Relaxed crystal structures

EuMgPd (Pnma), relaxed in BEEF-vdW:
{"group": "Pnma", "cell": {"a": 7.584, "b": 4.436, "c": 8.771}, "sites": [["Eu", "4c", 0.0317, 0.25, 0.1773], ["Mg", "4c", 0.1382, 0.25, 0.5601], ["Pd", "4c", 0.271, 0.25, 0.8759]]}
